Relaxed surfaces of TaMnMg4N6 (C2)

Miller indices refer to the conventional cell with roughly a = 5.2 Å, b = 9.1 Å, c = 5.2 Å, beta = 109.5°. A slab's termination, or an adsorbate's site, needn't be the most stable one. Unless it was free, the lattice is the bulk crystal's, which may come from another functional.

A (10-1) slab (20 Mg, 5 Mn, 30 N and 5 Ta atoms, net moment 10 μB), relaxed in r2SCAN:
60
Lattice="6.0993 0 0 0 9.0934 0 0 0 23.7303" pbc="T T F"
N 5.003 2.732 7.346
N 1.24 0.125 7.433
N 4.647 6.129 7.413
Mg 2.972 1.461 7.53
Mg 0.073 4.547 7.49
Mg 3.036 4.75 7.499
N 4.626 0.016 7.62
N 1.68 3.086 7.605
N 1.502 6.196 7.578
Mg 3.072 7.584 7.606
Ta 6.088 7.474 7.704
Mn 5.892 1.342 7.778
N 6.074 1.526 9.57
Ta 1.566 3.108 9.631
N 0.038 7.475 9.638
Mg 1.499 0.016 9.742
N 0.07 4.526 9.714
N 2.956 4.596 9.668
Mg 4.56 5.993 9.722
Mg 4.464 0.035 9.767
N 2.976 1.58 9.797
Mg 4.57 3.034 9.784
Mn 1.542 6.075 9.753
N 2.957 7.491 9.772
N 1.508 6.112 11.727
N 4.436 0.007 11.846
N 1.54 2.929 11.777
N 1.558 0.007 11.884
Mg 6.046 1.468 11.865
Mn 2.997 1.564 11.865
Mg 2.997 4.547 11.865
Mg 6.046 4.566 11.865
Ta 2.997 7.608 11.865
Mg 6.046 7.581 11.865
N 4.454 2.929 11.953
N 4.486 6.112 12.003
N 3.018 1.58 13.934
Mg 1.424 3.034 13.946
Mg 1.53 0.035 13.963
Mg 4.494 0.016 13.988
N 5.924 4.526 14.017
Mg 1.434 5.993 14.008
Mn 4.451 6.075 13.977
N 3.037 7.491 13.958
Ta 4.427 3.108 14.099
N 3.037 4.596 14.062
N 5.956 7.475 14.092
N 6.019 1.526 14.16
Mn 0.102 1.342 15.953
Ta 6.005 7.474 16.026
N 1.368 0.016 16.111
N 4.314 3.086 16.125
Mg 2.921 7.584 16.124
Mg 3.022 1.461 16.201
Mg 5.92 4.547 16.24
Mg 2.958 4.75 16.231
N 4.491 6.196 16.152
N 4.753 0.125 16.297
N 1.347 6.129 16.317
N 0.991 2.732 16.384

A (131) slab (20 Mg, 5 Mn, 30 N and 5 Ta atoms, net moment 10.1 μB), relaxed in r2SCAN with the first 12 atoms held:
60
Lattice="6.8163 0 0 2.7837 8.1373 0 0 0 23.6973" pbc="T T F"
N 7.86 6.354 11.75
N 3.656 1.051 11.803
N 6.591 2.376 11.836
Mg 3.11 5.734 11.83
Mg 5.762 0.321 11.868
Mn 1.679 1.678 11.871
Mg 4.393 3.042 11.895
N 2.285 3.621 11.874
Ta 7.156 4.389 11.866
N 5.167 5.021 11.948
Mg 5.821 7.098 11.857
N 3.803 7.891 11.927
N 3.741 7.635 7.426
Mg 5.745 0.329 7.526
Mg 1.66 1.671 7.519
N 2.516 3.71 7.483
N 4.934 4.892 7.533
Mg 5.794 7.037 7.506
N 3.748 1.183 7.642
N 6.235 2.419 7.552
Mg 7.069 4.361 7.586
N 7.856 6.341 7.597
Ta 3.024 5.771 7.687
Mn 4.492 3.016 7.859
N 4.418 2.993 9.633
N 2.989 5.775 9.638
N 5.636 0.231 9.721
Ta 3.682 0.893 9.728
Mg 6.505 2.313 9.72
Mg 2.331 3.675 9.714
Mg 5.124 5.086 9.743
Mn 7.811 6.404 9.722
N 5.916 7.102 9.659
Mg 3.692 7.806 9.725
N 1.722 1.619 9.781
N 7.161 4.495 9.777
N 1.703 1.618 13.903
Mg 3.737 1.018 13.952
Mg 6.522 2.377 14.001
Mg 2.383 3.739 14.014
N 7.102 4.467 13.98
Mn 5.168 5.099 14.031
N 3.224 5.798 13.99
Mg 7.871 6.426 14.004
Ta 3.886 7.75 13.993
N 5.797 0.311 14.081
N 4.48 3.145 14.098
N 5.762 7.03 14.052
Mn 5.73 0.305 15.883
Ta 4.422 3.079 16.032
N 5.201 5.013 16.116
N 3.685 7.881 16.075
N 3.928 1.045 16.164
Mg 1.645 1.715 16.193
N 6.35 2.221 16.246
Mg 7.252 4.394 16.156
Mg 3.123 5.789 16.186
N 7.992 6.715 16.23
Mg 5.9 7.14 16.21
N 2.496 3.675 16.258
